Relaxed structures: P4/nmm NaMgAs(001) on Fd-3m ZnFe2O4(100)

2 cells of NaMgAs(001) on 1 of ZnFe2O4(100), with [1-10] along [011]; the film is strained by −3.3% and −4.1% in the plane and +2.1% along its normal. The learned potential PET-MAD placed the film on the substrate, for up to three pairs of terminations. DFT then relaxed up to 6 Å on each side of the interface, with the rest of the substrate held and the rest of the film rigid, and the same atoms of each slab alone.

The interface (12 As, 22 Fe, 12 Mg, 12 Na, 44 O and 11 Zn atoms), relaxed in r2SCAN+rVV10:
113
Lattice="5.9471 0 0 0.0505 5.9469 0 0 0 57.6" pbc="T T F"
O 2.833 0.413 6.744
O 0.044 2.355 7.125
Fe 1.44 1.313 7.214
Zn 3.919 0.043 8.209
Fe 5.912 2.979 8.924
O 1.556 1.571 9.142
O 1.471 4.22 9.052
O 4.395 4.32 9.116
O 4.347 1.673 9.242
Fe 2.866 3.001 9.341
Zn 1.523 5.821 10.178
O 5.792 2.979 11.035
Fe 4.482 1.505 11.193
O 3.14 3.012 11.213
Fe 4.521 4.459 11.189
O 3.18 5.935 11.271
O 5.84 5.939 11.266
Zn 1.432 2.974 12.208
Fe 0 0 13.241
Fe 2.974 0 13.241
O 4.468 1.364 13.157
O 4.503 4.583 13.157
O 1.495 1.364 13.325
O 1.529 4.583 13.325
Zn 4.486 2.973 14.287
O 0.123 0.004 15.251
Fe 1.499 1.487 15.334
Fe 1.525 4.46 15.334
O 2.901 5.943 15.251
O 0.148 2.977 15.418
O 2.876 2.97 15.418
Zn 4.46 0 16.381
O 1.504 1.609 17.344
O 1.52 4.338 17.344
Fe 0.025 2.973 17.428
Fe 2.999 2.973 17.428
O 4.478 1.609 17.512
O 4.494 4.338 17.512
Zn 1.487 0 18.475
O 3.122 2.977 19.438
O 5.85 2.97 19.438
Fe 4.473 1.487 19.522
Fe 4.498 4.46 19.522
O 3.096 0.004 19.605
O 5.875 5.943 19.605
Zn 1.512 2.973 20.569
O 4.468 1.364 21.532
O 4.503 4.583 21.532
Fe 0 0 21.615
Fe 2.974 0 21.615
O 1.495 1.364 21.699
O 1.529 4.583 21.699
Zn 4.486 2.973 22.662
O 0.123 0.004 23.625
O 2.901 5.943 23.625
Fe 1.499 1.487 23.709
Fe 1.525 4.46 23.709
O 0.148 2.977 23.793
O 2.876 2.97 23.793
Zn 4.458 0.071 24.718
O 1.516 1.611 25.739
Fe 0.026 2.937 25.798
Fe 3.018 2.956 25.778
O 1.525 4.333 25.752
O 4.484 4.372 25.792
O 4.476 1.626 25.921
Zn 1.522 0.026 26.868
Fe 4.48 4.605 27.682
O 3.148 3.063 27.849
O 5.791 3.052 27.799
O 3.13 0.011 27.979
Fe 4.415 1.51 28.047
O 5.912 5.926 28.053
Zn 1.511 3.544 28.635
O 4.699 1.344 29.902
Fe 5.872 5.878 30.027
O 1.141 4.609 30.106
Na 2.815 0.157 30.571
Na 5.545 2.975 31.097
As 2.288 2.551 32.342
As 5.286 5.571 32.397
Mg 0.817 1.096 33.912
Mg 3.725 1.105 33.933
Mg 0.843 4.033 33.928
Mg 3.747 4.026 33.873
As 5.247 2.572 35.536
As 2.321 5.52 35.549
Na 2.272 2.551 36.577
Na 5.271 5.524 36.577
Na 5.246 2.553 38.529
Na 2.298 5.527 38.529
As 2.274 2.551 39.568
As 5.273 5.525 39.568
Mg 0.774 1.066 41.168
Mg 3.748 1.066 41.175
Mg 0.799 4.04 41.175
Mg 3.772 4.04 41.168
As 5.247 2.552 42.775
As 2.299 5.525 42.775
Na 2.272 2.551 43.813
Na 5.271 5.524 43.813
Na 5.246 2.553 45.765
Na 2.298 5.527 45.765
As 2.267 2.553 46.768
As 5.266 5.526 46.768
Mg 0.764 1.068 48.359
Mg 3.735 1.066 48.368
Mg 0.787 4.039 48.368
Mg 3.763 4.041 48.359
As 5.236 2.555 49.981
As 2.287 5.528 49.981
Na 2.263 2.557 50.925
Na 5.262 5.531 50.925

The strained slab of P4/nmm NaMgAs(001) alone (12 As, 12 Mg and 12 Na atoms), relaxed in r2SCAN+rVV10:
36
Lattice="5.9471 0 0 0.0505 5.9469 0 0 0 33.6" pbc="T T F"
Na 5.209 2.523 6.991
Na 2.261 5.497 6.991
As 2.236 2.522 7.941
As 5.234 5.495 7.941
Mg 0.736 1.035 9.562
Mg 3.71 1.035 9.571
Mg 0.762 4.008 9.571
Mg 3.735 4.008 9.562
As 5.209 2.521 11.169
As 2.261 5.495 11.169
Na 2.236 2.52 12.2
Na 5.235 5.493 12.2
Na 5.21 2.522 14.152
Na 2.262 5.495 14.152
As 2.238 2.52 15.191
As 5.237 5.494 15.191
Mg 0.737 1.035 16.791
Mg 3.711 1.035 16.798
Mg 0.763 4.008 16.798
Mg 3.736 4.008 16.791
As 5.211 2.52 18.397
As 2.262 5.494 18.397
Na 2.236 2.52 19.436
Na 5.235 5.493 19.436
Na 5.21 2.522 21.388
Na 2.262 5.495 21.388
As 2.231 2.522 22.391
As 5.23 5.495 22.391
Mg 0.728 1.036 23.982
Mg 3.699 1.034 23.991
Mg 0.75 4.008 23.991
Mg 3.726 4.01 23.982
As 5.199 2.523 25.604
As 2.251 5.497 25.604
Na 2.227 2.526 26.548
Na 5.226 5.5 26.548

The interface (12 As, 22 Fe, 12 Mg, 12 Na, 44 O and 11 Zn atoms), relaxed in r2SCAN+rVV10:
113
Lattice="5.9471 0 0 0.0505 5.9469 0 0 0 57.6" pbc="T T F"
O 5.778 0.849 6.746
O 3 5.7 6.76
Fe 1.456 0.475 7.115
Zn 4.453 0.049 7.803
O 1.553 1.63 8.84
O 1.465 4.218 8.899
Fe 0.049 2.93 9.043
O 4.504 4.283 9.007
O 4.436 1.71 9.072
Fe 2.948 3.03 9.078
Zn 1.542 5.878 10.009
Fe 4.457 1.495 11.04
O 3.144 3.003 11.002
O 5.821 2.955 10.985
Fe 4.516 4.465 11.024
O 3.123 0.002 11.112
O 5.849 5.944 11.109
Zn 1.504 2.974 12.084
O 4.468 1.364 13.005
O 4.503 4.583 13.005
Fe 0 0 13.089
Fe 2.974 0 13.089
O 1.495 1.364 13.173
O 1.529 4.583 13.173
Zn 4.486 2.973 14.136
O 0.123 0.004 15.099
O 2.901 5.943 15.099
Fe 1.499 1.487 15.182
Fe 1.525 4.46 15.182
O 0.148 2.977 15.266
O 2.876 2.97 15.266
Zn 4.46 0 16.229
O 1.504 1.609 17.192
O 1.52 4.338 17.192
Fe 0.025 2.973 17.276
Fe 2.999 2.973 17.276
O 4.478 1.609 17.36
O 4.494 4.338 17.36
Zn 1.487 0 18.323
O 3.122 2.977 19.286
O 5.85 2.97 19.286
Fe 4.473 1.487 19.37
Fe 4.498 4.46 19.37
O 3.096 0.004 19.454
O 5.875 5.943 19.454
Zn 1.512 2.973 20.417
O 4.468 1.364 21.38
O 4.503 4.583 21.38
Fe 0 0 21.464
Fe 2.974 0 21.464
O 1.495 1.364 21.547
O 1.529 4.583 21.547
Zn 4.486 2.973 22.51
O 0.123 0.004 23.473
O 2.901 5.943 23.473
Fe 1.499 1.487 23.557
O 0.148 2.977 23.641
O 2.876 2.97 23.641
Fe 1.525 4.46 23.557
Zn 4.462 0.002 24.536
O 1.508 1.594 25.61
Fe 2.987 2.991 25.617
O 1.513 4.356 25.61
O 4.492 1.606 25.657
Fe 0.058 2.964 25.656
O 4.51 4.347 25.665
Zn 1.556 5.946 26.794
Fe 4.413 1.452 27.577
O 3.193 3.002 27.642
Fe 4.474 4.527 27.587
O 5.778 2.958 27.67
O 3.195 0.014 27.793
O 5.832 5.922 27.968
Zn 1.558 2.974 28.677
O 1.489 1.478 29.846
Fe 0.555 5.945 29.808
O 1.536 4.459 29.86
Na 3.101 5.944 30.882
Na 0.379 2.976 31.232
As 5.93 0.008 32.358
As 3.147 2.973 32.384
Mg 1.604 1.499 33.901
Mg 1.628 4.453 33.924
Mg 4.536 1.509 34
Mg 4.56 4.447 33.968
As 3.03 0.003 35.583
As 0.138 2.978 35.578
Na 0.082 0.004 36.605
Na 3.081 2.977 36.605
Na 3.056 0.006 38.556
Na 0.108 2.979 38.556
As 0.084 0.004 39.596
As 3.083 2.978 39.596
Mg 1.582 1.493 41.196
Mg 4.556 1.493 41.203
Mg 1.608 4.466 41.203
Mg 4.581 4.466 41.196
As 3.057 0.005 42.802
As 0.108 2.978 42.802
Na 0.082 0.004 43.841
Na 3.081 2.977 43.841
Na 3.056 0.006 45.792
Na 0.108 2.979 45.792
As 0.077 0.006 46.796
As 3.076 2.979 46.796
Mg 1.573 1.494 48.387
Mg 4.543 1.492 48.396
Mg 1.595 4.466 48.396
Mg 4.571 4.468 48.387
As 3.046 0.008 50.009
As 0.097 2.981 50.009
Na 0.073 0.01 50.953
Na 3.072 2.984 50.953

The slab of Fd-3m ZnFe2O4(100) alone (22 Fe, 44 O and 11 Zn atoms), relaxed in r2SCAN+rVV10:
77
Lattice="5.9471 0 0 0.0505 5.9469 0 0 0 38.4" pbc="T T F"
O 5.778 0.849 7.622
O 3 5.7 7.637
Fe 1.456 0.475 7.992
Zn 4.453 0.049 8.68
O 1.553 1.63 9.716
O 1.465 4.218 9.776
O 4.436 1.71 9.949
Fe 0.049 2.93 9.92
O 4.504 4.283 9.883
Fe 2.948 3.03 9.954
Zn 1.542 5.878 10.886
Fe 4.457 1.495 11.917
O 3.144 3.003 11.879
O 5.821 2.955 11.862
Fe 4.516 4.465 11.901
O 3.123 0.002 11.988
O 5.849 5.944 11.985
Zn 1.504 2.974 12.961
O 4.468 1.364 13.882
O 4.503 4.583 13.882
Fe 0 0 13.966
Fe 2.974 0 13.966
O 1.495 1.364 14.049
O 1.529 4.583 14.049
Zn 4.486 2.973 15.012
O 0.123 0.004 15.975
O 2.901 5.943 15.975
Fe 1.499 1.487 16.059
O 0.148 2.977 16.143
O 2.876 2.97 16.143
Fe 1.525 4.46 16.059
Zn 4.46 0 17.106
O 1.504 1.609 18.069
O 1.52 4.338 18.069
O 4.478 1.609 18.237
Fe 0.025 2.973 18.153
Fe 2.999 2.973 18.153
O 4.494 4.338 18.237
Zn 1.487 0 19.2
Fe 4.473 1.487 20.247
O 3.122 2.977 20.163
O 5.85 2.97 20.163
Fe 4.498 4.46 20.247
O 3.096 0.004 20.33
O 5.875 5.943 20.33
Zn 1.512 2.973 21.293
Fe 0 0 22.34
Fe 2.974 0 22.34
O 4.468 1.364 22.256
O 4.503 4.583 22.256
O 1.495 1.364 22.424
O 1.529 4.583 22.424
Zn 4.486 2.973 23.387
O 0.123 0.004 24.35
Fe 1.499 1.487 24.434
Fe 1.525 4.46 24.434
O 2.901 5.943 24.35
O 0.148 2.977 24.518
O 2.876 2.97 24.518
Zn 4.46 0.006 25.44
O 1.5 4.319 26.445
O 1.502 1.626 26.455
O 4.478 1.592 26.602
Fe 3.001 2.967 26.578
Fe 5.963 2.971 26.56
O 4.482 4.366 26.608
Zn 1.512 5.939 27.437
Fe 4.457 1.485 28.574
O 3.144 3.022 28.615
O 5.786 2.984 28.582
Fe 4.484 4.553 28.557
O 3.049 0.01 28.772
O 5.892 5.927 28.76
Zn 1.494 3.016 29.81
Fe 1.476 0.064 30.077
O 1.339 1.535 30.937
O 1.515 4.521 30.911
